Relaxed surfaces of RhAl (Pm-3m)

Miller indices refer to the conventional cell with roughly a = 3.0 Å. A slab's termination, or an adsorbate's site, needn't be the most stable one. Unless it was free, the lattice is the bulk crystal's, which may come from another functional.

A (110) slab (4 Al and 4 Rh atoms), relaxed in RPBE:
8
Lattice="3.0196 0 0 0 4.2704 0 0 0 20.7456" pbc="T T F"
Al 1.51 0 7.128
Rh 0 2.135 7.248
Rh 0 0 9.346
Al 1.51 2.135 9.28
Rh 0 2.135 11.4
Al 1.51 0 11.466
Rh 0 0 13.498
Al 1.51 2.135 13.618

A (110) slab with C added as an adsorbate (8 Al, 1 C and 8 Rh atoms), relaxed in RPBE with the first 8 atoms held:
17
Lattice="3.0196 4.2704 0 -3.0196 4.2704 0 0 0 20.7456" pbc="T T F"
Al -1.51 4.27 5.878
Al 1.51 4.27 5.878
Rh 0 2.135 5.998
Rh 0 6.406 5.998
Al -1.51 2.135 8.03
Al 1.51 2.135 8.03
Rh 0 0 8.096
Rh 0 4.27 8.096
Rh 0 2.135 10.142
Al -1.51 4.27 10.215
Al 1.51 4.27 10.215
Rh 0 6.406 10.175
Rh 0 0.139 12.251
Rh 0 4.131 12.251
Al -1.248 6.406 12.406
Al 1.248 6.406 12.406
C 0 2.135 13.079

A (110) slab with C added as an adsorbate (8 Al, 1 C and 8 Rh atoms), relaxed in RPBE with the first 8 atoms held:
17
Lattice="3.0196 4.2704 0 -3.0196 4.2704 0 0 0 20.7456" pbc="T T F"
Al -1.51 4.27 5.878
Al 1.51 4.27 5.878
Rh 0 2.135 5.998
Rh 0 6.406 5.998
Al -1.51 2.135 8.03
Al 1.51 2.135 8.03
Rh 0 0 8.096
Rh 0 4.27 8.096
Al -1.51 4.27 10.115
Rh 0 2.135 10.246
Al 1.51 4.27 10.168
Rh 0 6.406 10.246
Al -1.51 2.197 12.398
Rh 0.022 4.27 12.367
Rh 2.998 4.27 12.367
Al -1.51 6.344 12.398
C 1.51 4.27 13.5

A (110) slab with CH3 added as an adsorbate (8 Al, 1 C, 3 H and 8 Rh atoms), relaxed in RPBE with the first 8 atoms held:
20
Lattice="3.0196 4.2704 0 -3.0196 4.2704 0 0 0 20.7456" pbc="T T F"
Al -1.51 4.27 5.878
Al 1.51 4.27 5.878
Rh 0 2.135 5.998
Rh 0 6.406 5.998
Al -1.51 2.135 8.03
Al 1.51 2.135 8.03
Rh 0 0 8.096
Rh 0 4.27 8.096
Rh -0.012 2.139 10.159
Al -1.51 4.279 10.192
Al 1.51 4.283 10.245
Rh 0.012 6.409 10.159
Al 1.51 2.248 12.275
Rh -2.945 4.348 12.27
Rh -0.075 4.348 12.27
Al 1.51 6.391 12.408
C -1.51 3.48 14.167
H -2.4 4.024 14.539
H -0.62 4.024 14.539
H -1.51 2.496 14.672
